Relaxed crystal structures

Lu5Re2O12 (C2/m), relaxed in r2SCAN:
{"group": "C2/m", "cell": {"a": 12.159, "b": 5.562, "c": 7.366, "beta": 107.9}, "sites": [["Lu", "2a", 0, 0, 0], ["Lu", "4i", 0.3022, 0, 0.1402], ["Lu", "4i", 0.3143, 0, 0.6777], ["Re", "4h", 0, 0.2136, 0.5], ["O", "4i", 0.0028, 0, 0.2919], ["O", "4i", 0.4994, 0, 0.3193], ["O", "8j", 0.1531, 0.2524, 0.0719], ["O", "8j", 0.1669, 0.2543, 0.5873]]}

Nd5Co2O12 (C2/m), relaxed in r2SCAN:
{"group": "C2/m", "cell": {"a": 12.549, "b": 5.884, "c": 7.477, "beta": 107.1}, "sites": [["Nd", "2a", 0, 0, 0], ["Nd", "4i", 0.3059, 0, 0.6609], ["Nd", "4i", 0.3094, 0, 0.1462], ["Co", "4h", 0, 0.2419, 0.5], ["O", "4i", 0.0008, 0, 0.6607], ["O", "4i", 0.4991, 0, 0.6634], ["O", "8j", 0.1538, 0.2494, 0.0795], ["O", "8j", 0.1529, 0.2562, 0.5748]]}

Tb5Ru2O12 (C2/m), relaxed in r2SCAN:
{"group": "C2/m", "cell": {"a": 12.35, "b": 5.807, "c": 7.358, "beta": 107.5}, "sites": [["Tb", "2a", 0, 0, 0], ["Tb", "4i", 0.3032, 0, 0.1405], ["Tb", "4i", 0.3099, 0, 0.6706], ["Ru", "4h", 0, 0.2357, 0.5], ["O", "4i", 0.0001, 0, 0.692], ["O", "4i", 0.4995, 0, 0.3197], ["O", "8j", 0.1536, 0.2509, 0.0749], ["O", "8j", 0.1632, 0.2579, 0.5821]]}

Gd5Mo2O12 (C2/m), relaxed in r2SCAN:
{"group": "C2/m", "cell": {"a": 12.433, "b": 5.759, "c": 7.629, "beta": 108.03}, "sites": [["Gd", "2a", 0, 0, 0], ["Gd", "4i", 0.3072, 0, 0.1407], ["Gd", "4i", 0.3147, 0, 0.6758], ["Mo", "4h", 0, 0.2159, 0.5], ["O", "4i", -0.0005, 0, 0.2976], ["O", "4i", 0.4993, 0, 0.3221], ["O", "8j", 0.1556, 0.2522, 0.0767], ["O", "8j", 0.1611, 0.2537, 0.58]]}
